Relaxed structures from a DFT study of interstitial Al at the Frank partial of vacancy type in Si (Fd-3m)

They can include metastable forms and reference structures, such as a clean host or a free molecule. Learned potentials proposed many of the starting structures, and made any amorphous part.

The defect in the dipole's cell (AlSi616, net moment 1 μB), relaxed in r2SCAN:
617
Lattice="21.269 -20.057 -2.2998 19.0102 20.057 1.6686 0 0 15.3992" pbc="T T T"
Si 29.548 -3.352 -0.651
Si 31.862 -7.114 -0.561
Si 34.036 -6.102 -0.594
Si 34.052 -3.714 -0.621
Si 36.269 -2.806 -0.62
Si 22.974 -13.4 -0.359
Si 23.006 -11.051 -0.364
Si 29.706 -10.63 -0.448
Si 25.236 -10.194 -0.394
Si 25.264 -7.842 -0.397
Si 20.741 -7.289 -0.357
Si 27.454 -6.876 -0.44
Si 20.741 -4.981 -0.352
Si 27.466 -4.521 -0.431
Si 22.945 -4.206 -0.359
Si 18.609 -1.137 -0.369
Si 18.408 -17.287 -0.332
Si 20.684 -16.532 -0.342
Si 20.717 -14.183 -0.338
Si 16.179 -13.284 -0.298
Si 16.198 -10.927 -0.291
Si 18.48 -10.326 -0.327
Si 18.501 -8.008 -0.336
Si 14.017 -6.865 -0.292
Si 14.037 -4.534 -0.329
Si 16.345 -4.165 -0.345
Si 22.794 -1.919 -0.289
Si 11.75 -9.684 -0.191
Si 11.724 -7.301 -0.16
Si 24.912 -1.095 -0.234
Si 27.182 1.55 -0.168
Si 7.344 -6.03 -0.081
Si 24.914 1.174 -0.102
Si 7.381 -3.619 -0.041
Si 9.654 -2.878 -0.045
Si 2.802 -0.382 0.046
Si 7.303 0.436 0.134
Si 9.54 -0.35 0.246
Si 30.72 -0.357 1.055
Al 29.292 1.549 1.146
Si 33.028 -0.569 1.2
Si 30.73 -3.981 1.321
Si 32.944 -2.98 1.32
Si 13.187 -1.364 1.274
Si 39.682 -0.386 1.308
Si 37.432 0.383 1.286
Si 30.721 -6.394 1.366
Si 15.466 -1.141 1.43
Si 32.86 3.721 1.38
Si 32.918 6.131 1.413
Si 26.354 -13.276 1.539
Si 26.382 -10.904 1.526
Si 28.568 -9.92 1.485
Si 28.604 -7.539 1.478
Si 24.116 -7.159 1.54
Si 26.325 -3.915 1.537
Si 15.446 1.122 1.526
Si 30.497 3.582 1.46
Si 28.527 7.441 1.502
Si 28.501 9.808 1.525
Si 21.838 -17.293 1.58
Si 24.098 -16.497 1.572
Si 17.293 -14.125 1.616
Si 24.122 -14.137 1.563
Si 19.573 -13.429 1.592
Si 19.608 -11.088 1.593
Si 21.863 -10.326 1.567
Si 15.108 -10.068 1.644
Si 21.888 -7.993 1.564
Si 15.108 -7.728 1.629
Si 17.4 -7.231 1.592
Si 17.425 -4.935 1.581
Si 24.124 -4.829 1.557
Si 19.645 -4.222 1.575
Si 12.964 -3.648 1.595
Si 19.628 -1.917 1.563
Si 21.772 -1.144 1.626
Si 17.555 1.942 1.601
Si 26.236 4.615 1.612
Si 26.25 6.948 1.604
Si 21.789 10.365 1.649
Si 24.067 10.998 1.614
Si 24.082 13.357 1.626
Si 12.834 -10.604 1.718
Si 26.089 -1.621 1.69
Si 21.743 1.157 1.673
Si 17.36 4.219 1.677
Si 23.942 4.208 1.651
Si 12.772 4.401 1.738
Si 19.557 5.004 1.666
Si 19.543 7.31 1.674
Si 14.987 7.787 1.713
Si 21.778 8.046 1.652
Si 15.018 10.145 1.715
Si 17.242 11.032 1.686
Si 17.27 13.384 1.684
Si 19.523 14.184 1.664
Si 19.55 16.534 1.671
Si 21.822 17.293 1.663
Si 8.399 -6.962 1.831
Si 10.65 -6.35 1.791
Si 10.658 -3.936 1.838
Si 23.888 1.935 1.789
Si 12.798 6.775 1.753
Si 10.563 10.549 1.764
Si 3.963 -3.546 1.912
Si 6.234 -2.794 1.902
Si 3.977 2.796 1.947
Si 10.687 3.132 1.933
Si 6.216 3.649 1.937
Si 6.226 6.039 1.91
Si 8.409 7.028 1.877
Si 6.182 -0.385 2.033
Si 3.942 0.406 1.982
Si 10.565 0.672 2.228
Si 27.808 -0.127 2.259
Si 29.768 -1.038 3.09
Si 12.611 -0.118 3.141
Si 36.27 -2.808 3.234
Si 36.295 -0.409 3.2
Si 34.053 0.377 3.15
Si 31.858 -7.108 3.301
Si 34.036 -6.105 3.276
Si 34.056 -3.721 3.26
Si 29.604 -3.406 3.316
Si 33.982 2.809 3.271
Si 36.26 3.562 3.262
Si 29.706 -10.629 3.407
Si 27.458 -6.873 3.423
Si 16.467 -1.899 3.374
Si 14.235 1.576 3.445
Si 31.857 7.071 3.363
Si 18.407 -17.284 3.513
Si 20.683 -16.531 3.506
Si 20.718 -14.182 3.512
Si 22.975 -13.399 3.491
Si 23.008 -11.049 3.487
Si 18.47 -10.34 3.524
Si 25.238 -10.193 3.458
Si 18.493 -8.02 3.515
Si 25.268 -7.841 3.46
Si 20.734 -7.299 3.494
Si 20.734 -4.99 3.497
Si 14.037 -4.535 3.522
Si 27.484 -4.518 3.453
Si 16.345 -4.166 3.505
Si 22.937 -4.215 3.489
Si 18.611 -1.137 3.477
Si 18.571 1.162 3.526
Si 27.302 3.714 3.545
Si 29.557 4.258 3.48
Si 29.576 6.601 3.475
Si 25.162 7.8 3.538
Si 25.158 10.143 3.532
Si 27.426 10.717 3.473
Si 16.167 -13.318 3.552
Si 16.187 -10.953 3.559
Si 14.016 -6.866 3.56
Si 22.783 -1.93 3.552
Si 24.898 -1.109 3.613
Si 20.715 1.936 3.586
Si 13.974 3.856 3.638
Si 20.654 4.242 3.586
Si 16.163 4.808 3.612
Si 22.865 4.972 3.58
Si 16.156 7.133 3.63
Si 22.879 7.271 3.575
Si 18.379 7.989 3.604
Si 18.394 10.321 3.606
Si 13.876 10.857 3.646
Si 20.644 11.1 3.58
Si 13.903 13.231 3.637
Si 20.67 13.439 3.584
Si 16.124 14.122 3.612
Si 22.945 14.15 3.559
Si 16.143 16.487 3.606
Si 18.398 17.294 3.599
Si 11.748 -9.686 3.664
Si 11.725 -7.303 3.691
Si 24.915 1.162 3.716
Si 11.662 7.463 3.691
Si 11.699 9.847 3.687
Si 7.343 -6.03 3.772
Si 7.38 -3.619 3.81
Si 9.653 -2.877 3.805
Si 9.551 6.302 3.802
Si 2.801 -0.38 3.895
Si 0.552 0.388 3.872
Si 27.211 1.393 3.9
Si 7.354 2.869 3.865
Si 9.54 3.876 3.852
Si 7.303 0.438 3.983
Si 9.541 -0.348 4.096
Si 30.748 0.292 4.923
Si 13.188 -1.364 5.123
Si 32.975 -0.465 5.065
Si 37.435 0.387 5.135
Si 30.77 -4.021 5.232
Si 32.912 -2.916 5.168
Si 39.684 -0.384 5.158
Si 30.59 2.931 5.205
Si 32.863 3.658 5.22
Si 28.57 -9.919 5.342
Si 28.608 -7.537 5.34
Si 30.74 -6.419 5.256
Si 15.466 -1.141 5.277
Si 32.9 6.087 5.261
Si 21.836 -17.292 5.43
Si 24.097 -16.496 5.422
Si 24.122 -14.136 5.414
Si 19.576 -13.428 5.442
Si 26.354 -13.275 5.391
Si 19.608 -11.088 5.444
Si 26.384 -10.902 5.379
Si 21.863 -10.324 5.417
Si 21.888 -7.991 5.415
Si 17.391 -7.241 5.442
Si 24.116 -7.15 5.39
Si 17.419 -4.944 5.43
Si 24.119 -4.82 5.407
Si 19.639 -4.228 5.424
Si 26.309 -3.878 5.387
Si 12.963 -3.647 5.445
Si 19.624 -1.923 5.41
Si 15.449 1.123 5.372
Si 17.559 1.942 5.446
Si 28.513 7.472 5.403
Si 28.493 9.83 5.405
Si 17.297 -14.127 5.468
Si 15.097 -10.089 5.492
Si 15.1 -7.744 5.478
Si 26.097 -1.578 5.545
Si 21.768 -1.151 5.472
Si 21.735 1.15 5.517
Si 17.361 4.219 5.525
Si 23.936 4.194 5.507
Si 26.231 4.586 5.478
Si 19.557 5.003 5.514
Si 26.248 6.927 5.457
Si 19.542 7.309 5.524
Si 21.777 8.045 5.503
Si 21.789 10.364 5.499
Si 17.24 11.032 5.535
Si 24.066 10.997 5.465
Si 17.269 13.385 5.534
Si 24.081 13.357 5.476
Si 19.521 14.185 5.513
Si 19.549 16.535 5.521
Si 21.82 17.296 5.511
Si 12.822 -10.633 5.566
Si 10.648 -6.351 5.641
Si 23.882 1.917 5.616
Si 12.771 4.401 5.588
Si 12.797 6.775 5.604
Si 14.986 7.787 5.563
Si 15.017 10.145 5.567
Si 10.562 10.553 5.621
Si 8.396 -6.955 5.689
Si 10.657 -3.936 5.688
Si 6.232 -2.788 5.749
Si 8.409 7.029 5.73
Si 3.961 -3.541 5.76
Si 3.94 0.407 5.833
Si 3.976 2.797 5.797
Si 10.687 3.132 5.783
Si 6.215 3.649 5.787
Si 6.226 6.039 5.762
Si 6.18 -0.382 5.882
Si 27.708 0.13 5.884
Si 10.567 0.673 6.079
Si 29.73 -0.705 6.806
Si 12.615 -0.117 6.991
Si 34.076 0.39 7.008
Si 34.035 -6.082 7.121
Si 34.046 -3.682 7.1
Si 29.593 -3.187 7.093
Si 36.273 -2.803 7.085
Si 36.309 -0.406 7.054
Si 34.005 2.811 7.128
Si 36.274 3.563 7.117
Si 31.875 -7.124 7.171
Si 16.463 -1.902 7.222
Si 29.607 3.986 7.191
Si 29.603 6.42 7.248
Si 31.85 7.032 7.206
Si 22.978 -13.393 7.342
Si 23.013 -11.041 7.337
Si 29.708 -10.631 7.26
Si 25.243 -10.175 7.308
Si 25.279 -7.817 7.307
Si 20.728 -7.304 7.343
Si 27.472 -6.822 7.268
Si 20.725 -4.997 7.347
Si 27.506 -4.444 7.285
Si 22.925 -4.223 7.339
Si 18.607 -1.14 7.324
Si 14.242 1.575 7.293
Si 27.421 10.726 7.336
Si 18.412 -17.283 7.37
Si 20.687 -16.529 7.359
Si 20.72 -14.179 7.363
Si 16.164 -13.323 7.402
Si 16.183 -10.959 7.409
Si 18.466 -10.344 7.373
Si 18.488 -8.026 7.364
Si 14.011 -6.874 7.407
Si 14.033 -4.541 7.37
Si 16.341 -4.17 7.353
Si 22.766 -1.941 7.402
Si 18.568 1.159 7.374
Si 20.712 1.933 7.433
Si 27.305 3.684 7.404
Si 20.649 4.239 7.436
Si 22.861 4.965 7.431
Si 22.876 7.266 7.425
Si 25.159 7.789 7.386
Si 25.157 10.136 7.38
Si 20.642 11.102 7.427
Si 20.668 13.441 7.432
Si 22.941 14.156 7.405
Si 18.399 17.295 7.45
Si 11.746 -9.7 7.508
Si 11.72 -7.312 7.539
Si 24.876 -1.121 7.462
Si 13.975 3.854 7.486
Si 16.162 4.806 7.46
Si 16.155 7.132 7.479
Si 11.662 7.462 7.543
Si 18.377 7.989 7.452
Si 11.7 9.847 7.541
Si 18.393 10.322 7.454
Si 13.878 10.852 7.502
Si 13.908 13.225 7.497
Si 16.125 14.122 7.464
Si 16.146 16.487 7.459
Si 7.339 -6.013 7.618
Si 24.853 1.147 7.574
Si 7.378 -3.608 7.658
Si 9.654 -2.874 7.653
Si 2.801 -0.38 7.746
Si 0.551 0.389 7.724
Si 27.13 1.389 7.738
Si 7.354 2.868 7.716
Si 9.54 3.875 7.702
Si 9.552 6.301 7.653
Si 7.302 0.437 7.833
Si 9.541 -0.348 7.945
Si 30.725 0.343 8.795
Si 32.958 -0.444 8.905
Si 30.73 -3.923 9.027
Si 32.904 -2.888 9.016
Si 13.191 -1.364 8.973
Si 39.685 -0.384 9.012
Si 37.438 0.388 8.992
Si 30.719 -6.36 9.074
Si 15.471 -1.141 9.129
Si 30.595 2.907 9.083
Si 32.864 3.651 9.073
Si 32.899 6.076 9.113
Si 26.355 -13.271 9.239
Si 26.385 -10.896 9.226
Si 28.569 -9.906 9.186
Si 28.608 -7.518 9.179
Si 24.115 -7.148 9.238
Si 26.309 -3.873 9.23
Si 15.453 1.122 9.223
Si 28.538 7.375 9.195
Si 28.506 9.767 9.223
Si 21.836 -17.291 9.283
Si 24.098 -16.495 9.273
Si 17.295 -14.128 9.32
Si 24.124 -14.134 9.264
Si 19.574 -13.428 9.293
Si 19.607 -11.089 9.293
Si 21.863 -10.323 9.266
Si 15.096 -10.089 9.341
Si 21.887 -7.99 9.263
Si 15.098 -7.744 9.327
Si 17.389 -7.242 9.291
Si 17.415 -4.945 9.279
Si 24.119 -4.82 9.252
Si 19.633 -4.23 9.273
Si 12.965 -3.647 9.293
Si 19.614 -1.924 9.26
Si 21.756 -1.152 9.32
Si 17.563 1.941 9.299
Si 26.241 4.583 9.324
Si 26.251 6.921 9.301
Si 21.771 8.046 9.349
Si 21.785 10.366 9.346
Si 24.059 11.009 9.302
Si 24.078 13.366 9.319
Si 12.821 -10.633 9.415
Si 26.074 -1.58 9.397
Si 21.712 1.149 9.375
Si 17.357 4.216 9.374
Si 23.94 4.187 9.353
Si 12.774 4.396 9.437
Si 19.55 5.002 9.361
Si 19.538 7.309 9.371
Si 14.989 7.783 9.415
Si 15.021 10.141 9.419
Si 17.242 11.032 9.386
Si 17.272 13.385 9.385
Si 19.523 14.185 9.363
Si 19.55 16.535 9.372
Si 21.821 17.295 9.363
Si 8.398 -6.954 9.517
Si 10.649 -6.349 9.486
Si 10.659 -3.935 9.535
Si 23.853 1.914 9.479
Si 12.801 6.769 9.452
Si 10.57 10.541 9.483
Si 3.963 -3.544 9.611
Si 6.232 -2.789 9.602
Si 3.974 2.797 9.648
Si 10.688 3.13 9.632
Si 6.215 3.649 9.638
Si 6.227 6.039 9.613
Si 8.41 7.027 9.582
Si 6.181 -0.383 9.733
Si 27.694 0.119 9.703
Si 3.941 0.407 9.683
Si 10.567 0.671 9.928
Si 29.709 -0.703 10.663
Si 12.614 -0.119 10.84
Si 34.038 -3.677 10.944
Si 29.587 -3.183 10.946
Si 36.268 -2.802 10.934
Si 36.294 -0.405 10.904
Si 34.054 0.39 10.863
Si 31.869 -7.114 10.98
Si 34.033 -6.078 10.963
Si 33.997 2.81 10.986
Si 36.27 3.562 10.972
Si 29.708 -10.63 11.1
Si 27.472 -6.821 11.114
Si 27.502 -4.443 11.129
Si 16.468 -1.898 11.076
Si 14.241 1.574 11.143
Si 29.604 3.986 11.062
Si 29.603 6.42 11.097
Si 31.849 7.032 11.054
Si 27.422 10.728 11.144
Si 18.404 -17.282 11.225
Si 20.683 -16.529 11.212
Si 20.72 -14.179 11.213
Si 22.978 -13.392 11.191
Si 23.013 -11.041 11.185
Si 18.467 -10.343 11.222
Si 25.243 -10.175 11.156
Si 18.488 -8.024 11.213
Si 25.28 -7.816 11.154
Si 20.727 -7.303 11.191
Si 20.724 -4.996 11.195
Si 14.037 -4.534 11.22
Si 16.345 -4.165 11.205
Si 22.923 -4.223 11.184
Si 18.613 -1.137 11.181
Si 18.568 1.162 11.233
Si 25.149 7.827 11.207
Si 25.151 10.162 11.213
Si 16.162 -13.32 11.253
Si 16.183 -10.955 11.259
Si 14.017 -6.864 11.256
Si 22.751 -1.942 11.251
Si 24.857 -1.119 11.311
Si 20.711 1.937 11.297
Si 27.3 3.686 11.252
Si 13.976 3.853 11.337
Si 20.644 4.243 11.281
Si 16.164 4.803 11.311
Si 22.854 4.97 11.269
Si 16.158 7.128 11.33
Si 22.874 7.271 11.267
Si 18.378 7.988 11.303
Si 18.395 10.32 11.305
Si 13.88 10.857 11.348
Si 20.644 11.101 11.278
Si 13.909 13.236 11.34
Si 20.67 13.44 11.283
Si 16.129 14.124 11.314
Si 22.944 14.152 11.257
Si 16.146 16.489 11.31
Si 18.4 17.295 11.301
Si 11.75 -9.682 11.354
Si 11.726 -7.3 11.386
Si 24.848 1.148 11.429
Si 11.668 7.45 11.392
Si 11.712 9.829 11.39
Si 7.344 -6.029 11.465
Si 7.38 -3.619 11.507
Si 9.654 -2.878 11.503
Si 9.554 6.295 11.502
Si 2.803 -0.381 11.597
Si 0.554 0.389 11.575
Si 27.129 1.38 11.557
Si 7.355 2.866 11.565
Si 9.542 3.872 11.552
Si 7.303 0.436 11.684
Si 9.541 -0.35 11.794
Si 30.684 0.298 12.679
Si 30.746 -3.994 12.845
Si 13.188 -1.364 12.823
Si 32.936 -0.458 12.759
Si 37.434 0.388 12.839
Si 30.734 -6.402 12.902
Si 32.898 -2.909 12.871
Si 39.683 -0.385 12.859
Si 32.851 3.655 12.929
Si 28.569 -9.917 13.03
Si 28.609 -7.534 13.02
Si 15.468 -1.141 12.979
Si 30.575 2.929 12.979
Si 32.895 6.085 12.966
Si 28.516 7.472 12.994
Si 28.496 9.831 13.047
Si 21.838 -17.293 13.131
Si 24.099 -16.497 13.121
Si 24.123 -14.136 13.112
Si 19.572 -13.429 13.142
Si 26.354 -13.274 13.087
Si 19.607 -11.088 13.142
Si 26.383 -10.901 13.074
Si 21.862 -10.324 13.115
Si 21.887 -7.991 13.111
Si 17.399 -7.231 13.141
Si 24.113 -7.152 13.085
Si 17.425 -4.935 13.13
Si 24.113 -4.823 13.098
Si 19.645 -4.221 13.126
Si 26.3 -3.884 13.073
Si 12.964 -3.647 13.144
Si 19.628 -1.916 13.117
Si 15.447 1.123 13.076
Si 26.203 4.681 13.106
Si 26.237 6.997 13.117
Si 17.292 -14.125 13.171
Si 15.108 -10.067 13.189
Si 15.108 -7.727 13.175
Si 26.07 -1.588 13.229
Si 21.773 -1.143 13.181
Si 21.736 1.159 13.233
Si 17.556 1.942 13.153
Si 17.36 4.218 13.226
Si 23.929 4.205 13.194
Si 19.556 5.003 13.214
Si 19.542 7.31 13.223
Si 21.776 8.046 13.199
Si 21.789 10.365 13.196
Si 17.244 11.031 13.236
Si 24.065 11 13.158
Si 17.273 13.384 13.234
Si 24.081 13.359 13.173
Si 19.524 14.184 13.214
Si 19.551 16.534 13.221
Si 21.822 17.294 13.213
Si 12.834 -10.602 13.263
Si 10.65 -6.35 13.338
Si 23.883 1.928 13.347
Si 12.774 4.394 13.289
Si 12.802 6.766 13.305
Si 14.989 7.782 13.262
Si 15.022 10.14 13.264
Si 10.567 10.547 13.309
Si 8.4 -6.962 13.375
Si 10.658 -3.936 13.386
Si 8.41 7.028 13.426
Si 3.964 -3.546 13.462
Si 6.234 -2.794 13.451
Si 27.701 0.094 13.508
Si 3.943 0.405 13.533
Si 3.977 2.796 13.497
Si 10.688 3.128 13.483
Si 6.216 3.649 13.486
Si 6.227 6.039 13.46
Si 6.182 -0.386 13.582
Si 10.565 0.67 13.778
Si 29.648 -0.967 14.427
Si 36.293 -0.407 14.748
Si 12.612 -0.12 14.691
Si 34.05 0.381 14.704
Si 33.974 2.81 14.843
Si 36.255 3.562 14.828
Si 29.554 4.247 14.827
Si 16.466 -1.898 14.925
Si 29.58 6.593 14.892
Si 31.858 7.074 14.898
Si 14.236 1.574 14.996
Si 27.264 3.858 15.011
Si 27.426 10.718 15.01
Si 18.567 1.162 15.082
Si 20.71 1.938 15.144
Si 20.651 4.244 15.136
Si 22.862 4.975 15.125
Si 22.879 7.274 15.121
Si 25.161 7.806 15.079
Si 25.157 10.147 15.077
Si 20.646 11.1 15.128
Si 20.671 13.438 15.133
Si 22.945 14.15 15.108
Si 18.4 17.294 15.148
Si 13.976 3.853 15.189
Si 16.164 4.806 15.162
Si 16.157 7.132 15.18
Si 11.663 7.46 15.238
Si 18.38 7.988 15.154
Si 11.701 9.844 15.232
Si 18.396 10.321 15.156
Si 13.878 10.853 15.191
Si 13.907 13.226 15.179
Si 16.126 14.122 15.161
Si 16.146 16.487 15.155
Si 0.553 0.388 15.423
Si 7.355 2.867 15.414
Si 9.541 3.874 15.4
Si 9.552 6.3 15.35
